Relaxed structures from a DFT study of these cases:
- bulk wurtzite Al0.67Sc0.33N; ordered alloy with zigzag chains of the rarer cation, stress-free
- bulk fcc Al; stress-free
- a shorted capacitor of wurtzite Al0.67Sc0.33N (0001) between Al(111) electrodes; 8 cation planes thick, ordered alloy with zigzag chains of the rarer cation, fcc Al strained to fit the film, abrupt single-domain model

They can include metastable forms, forms that only their symmetry keeps from distorting, and reference structures, such as a clean host or a free molecule. Many lattices were held, and may come from another functional. Learned potentials proposed many of the starting structures, and made any amorphous part.

A periodic stack of film and electrode (36 Al, 1 F, 24 N and 8 Sc atoms), relaxed in r2SCAN+rVV10 with its third lattice vector free:
69
Lattice="5.6364 0 0 -2.8182 4.9051 0 1.8071 -1.6177 32.5825" pbc="T T T"
N 2.895 1.768 1.829
N 0.077 3.095 1.836
N 5.473 -0.022 1.899
Sc 1.909 -0.021 2.274
Al 4.68 1.636 2.392
Al 1.864 3.225 2.393
N 4.613 1.744 4.278
N 1.796 3.116 4.278
N 2.011 -0.022 4.456
Sc 5.574 -0.023 4.806
Al 2.826 1.655 4.856
Al 0.009 3.205 4.854
N 2.904 1.754 6.744
N 0.087 3.104 6.743
N 5.498 -0.024 6.967
Sc 1.951 -0.024 7.27
Al 4.682 1.662 7.338
Al 1.864 3.195 7.342
N 4.602 1.76 9.214
N 1.785 3.095 9.222
N 2.02 -0.025 9.46
Sc 5.55 -0.022 9.731
Al 2.837 1.67 9.829
Al 0.012 3.182 9.828
N 2.925 1.78 11.706
N 0.095 3.069 11.703
N 5.471 -0.022 11.921
Sc 1.956 -0.025 12.128
Al 4.681 1.662 12.344
Al 1.859 3.191 12.311
N 2.056 -0.028 14.238
N 1.784 3.081 14.191
N 4.61 1.765 14.262
Sc 5.632 -0.056 14.606
Al 2.788 1.616 14.772
Al 0.017 3.258 14.784
N 5.522 -0.049 16.738
N 2.829 1.706 16.673
N 0.051 3.176 16.691
Al 4.679 1.618 16.977
Al 1.86 3.232 17.226
Sc 1.873 -0.007 17.478
F 4.615 1.692 18.721
Al 1.807 1.735 20.26
Al 3.228 -0.744 20.368
Al 6.041 -0.742 20.373
Al 4.654 1.736 20.501
Al 0.427 0.884 22.694
Al 3.204 0.89 22.692
Al 1.804 3.318 22.667
Al -1.012 3.36 22.774
Al 4.639 0.037 24.961
Al 1.81 0.066 25.095
Al 0.417 2.481 25.062
Al 3.213 2.476 25.067
Al 3.277 -0.804 27.3
Al 6.012 -0.764 27.333
Al 4.608 1.581 27.318
Al 1.793 1.65 27.685
Al -0.988 3.248 29.303
Al 6.102 0.517 30.006
Al 3.371 1.022 30.001
Al 1.454 3.296 30.16
N 0.735 0.218 31.89
N 3.541 1.411 31.884
N 1.101 3.262 32.122
Sc 4.563 3.263 32.231
Al 4.634 0.049 32.549
Al 1.816 1.578 32.558

A periodic stack of film and electrode (36 Al, 1 F, 24 N and 8 Sc atoms), relaxed in r2SCAN+rVV10 with its third lattice vector free:
69
Lattice="5.6364 0 0 -2.8182 4.9051 0 -1.0274 0.4649 33.2417" pbc="T T T"
Al 2.753 1.742 0.007
Al -0.075 3.321 0.012
N 2.902 1.922 1.868
N 0.082 3.149 1.874
N 5.411 0.082 2.058
Sc 1.913 0.083 2.255
Al -0.987 1.763 2.493
Al 1.831 3.305 2.491
N -1.057 1.864 4.365
N 1.762 3.204 4.365
N 1.995 0.082 4.521
Sc -0.08 0.082 4.825
Al 2.797 1.752 4.935
Al -0.021 3.317 4.933
N 2.874 1.861 6.822
N 0.056 3.21 6.822
N -2.989 4.988 7.017
Sc -0.905 4.988 7.308
Al -0.982 1.763 7.398
Al 1.836 3.309 7.397
N -1.06 1.863 9.285
N 1.759 3.209 9.283
N -0.83 4.988 9.506
Sc -2.923 4.988 9.779
Al 2.8 1.771 9.87
Al -0.016 3.301 9.869
N 2.881 1.876 11.752
N 0.065 3.196 11.752
N -2.999 4.988 11.99
Sc -0.888 4.988 12.212
Al -0.988 1.776 12.352
Al 1.83 3.296 12.358
N -1.069 1.889 14.239
N 1.75 3.187 14.249
N -0.8 4.99 14.389
Sc -2.897 4.994 14.627
Al 2.797 1.749 14.828
Al -0.026 3.323 14.829
N 2.857 1.858 16.736
N 0.032 3.216 16.739
N -3.01 4.998 16.759
Al 1.841 3.358 17.227
Al -0.981 1.722 17.255
Sc -0.971 4.991 17.298
Al 0.377 0.893 19.98
Al 3.206 0.852 19.983
Al -1.068 3.321 19.96
Al 1.787 3.32 19.998
Al 0.394 2.524 22.305
Al 3.221 2.525 22.293
Al -1.009 4.971 22.34
Al 1.805 4.969 22.29
Al 1.795 1.712 24.635
Al -1.039 1.68 24.662
Al -2.457 4.171 24.694
Al 0.394 4.176 24.71
Al -1.038 3.252 26.898
Al 0.389 0.934 27.016
Al 3.129 0.904 27.063
Al 1.782 3.383 27.125
Al -1.272 4.556 29.161
Al 4.597 0.452 29.27
F 1.744 2.167 30.413
Al -2.081 2.399 30.698
Al 0.601 3.55 30.729
N 3.498 2.354 32.543
N 0.666 3.64 32.554
Sc 4.504 0.544 33.144
N 0.896 0.546 33.16
